Relaxed structures: Fm-3m TiN(100) on R-3m KNdS2(10-14)

4 cells of TiN(100) on 1 of KNdS2(10-14), with [001] along [1-210]; the film is strained by +3.2% and −1.4% in the plane and −0.1% along its normal. The learned potential PET-MAD placed the film on the substrate, for up to three pairs of terminations. DFT then relaxed up to 6 Å on each side of the interface, with the rest of the substrate held and the rest of the film rigid, and the same atoms of each slab alone.

The interface (6 K, 24 N, 6 Nd, 12 S and 24 Ti atoms), relaxed in r2SCAN+rVV10:
72
Lattice="4.1721 0 0 0 8.7373 0 0 0 43.2" pbc="T T F"
S 0.002 1.05 7.207
K 2.09 7.376 7.265
Nd 2.086 2.894 7.465
S 0.001 4.919 7.505
S 2.085 3.065 10.275
K 4.171 0.676 10.389
Nd 4.17 5.086 10.375
S 2.082 7.044 10.534
S 0 5.183 13.309
K 2.086 2.761 13.466
Nd 2.086 7.129 13.466
S 0 0.339 13.623
S 2.086 7.175 16.323
Nd 0 0.384 16.48
K 0 4.753 16.48
S 2.086 2.331 16.637
S 4.171 0.475 19.342
Nd 2.086 2.41 19.521
K 2.085 6.809 19.488
S 4.171 4.38 19.645
K 0 0.157 22.449
S 2.084 2.538 22.376
Nd 0.001 4.57 22.42
S 2.084 6.443 22.632
N 4.159 2.027 25.366
Ti 2.073 2.057 25.448
N 2.072 4.215 25.375
Ti 2.074 6.402 25.366
N 4.16 6.402 25.366
N 2.073 8.601 25.364
Ti 4.158 4.174 25.581
Ti 4.159 8.61 25.555
N 2.073 2.043 27.477
Ti 4.159 2.039 27.532
N 4.159 4.22 27.512
Ti 2.072 4.276 27.536
N 2.073 6.411 27.461
Ti 4.159 6.393 27.511
Ti 2.073 8.558 27.515
N 4.159 8.591 27.506
Ti 2.073 2.038 29.583
N 4.159 2.044 29.636
N 2.073 4.231 29.638
Ti 4.159 4.219 29.6
Ti 2.073 6.419 29.584
N 4.159 6.418 29.629
N 2.073 8.595 29.631
Ti 4.159 8.61 29.591
N 2.074 2.045 31.706
Ti 4.159 2.045 31.735
Ti 2.073 4.23 31.735
N 4.16 4.229 31.706
N 2.074 6.413 31.706
Ti 4.159 6.414 31.735
Ti 2.073 8.598 31.735
N 4.16 8.598 31.706
Ti 2.072 2.044 33.811
N 4.16 2.043 33.831
N 2.074 4.228 33.831
Ti 4.158 4.228 33.811
Ti 2.072 6.413 33.811
N 4.16 6.412 33.831
N 2.074 8.596 33.831
Ti 4.158 8.597 33.811
Ti 4.16 2.042 35.804
Ti 2.074 4.226 35.804
Ti 4.16 6.411 35.804
Ti 2.074 8.595 35.804
N 2.075 2.046 35.979
N 4.161 4.231 35.979
N 2.075 6.415 35.979
N 4.161 8.599 35.979

The strained slab of Fm-3m TiN(100) alone (24 N and 24 Ti atoms), relaxed in r2SCAN+rVV10:
48
Lattice="4.1721 0 0 0 8.7373 0 0 0 24" pbc="T T F"
N 4.16 2.075 6.69
N 2.074 4.26 6.69
N 4.16 6.444 6.69
N 2.074 8.628 6.69
Ti 2.074 2.074 6.85
Ti 4.16 4.259 6.85
Ti 2.074 6.444 6.85
Ti 4.16 8.628 6.85
N 2.074 2.075 8.826
N 4.16 4.26 8.826
N 2.074 6.444 8.826
N 4.16 8.628 8.826
Ti 4.16 2.076 8.87
Ti 2.074 4.26 8.87
Ti 4.16 6.443 8.87
Ti 2.074 8.628 8.87
Ti 2.074 2.075 10.919
Ti 4.16 4.26 10.919
Ti 2.074 6.444 10.919
Ti 4.16 8.628 10.919
N 4.16 2.075 10.972
N 2.074 4.26 10.972
N 4.16 6.444 10.972
N 2.074 8.628 10.972
N 2.075 2.076 13.042
N 4.161 4.26 13.042
N 2.075 6.444 13.042
N 4.161 8.629 13.042
Ti 4.159 2.076 13.07
Ti 2.073 4.261 13.07
Ti 4.159 6.445 13.07
Ti 2.073 8.63 13.07
Ti 2.073 2.075 15.146
Ti 4.159 4.259 15.146
Ti 2.073 6.444 15.146
Ti 4.159 8.628 15.146
N 4.16 2.075 15.166
N 2.074 4.259 15.166
N 4.16 6.443 15.166
N 2.074 8.628 15.166
Ti 4.16 2.073 17.14
Ti 2.074 4.258 17.14
Ti 4.16 6.442 17.14
Ti 2.074 8.626 17.14
N 2.075 2.078 17.315
N 4.161 4.262 17.315
N 2.075 6.446 17.315
N 4.161 8.63 17.315
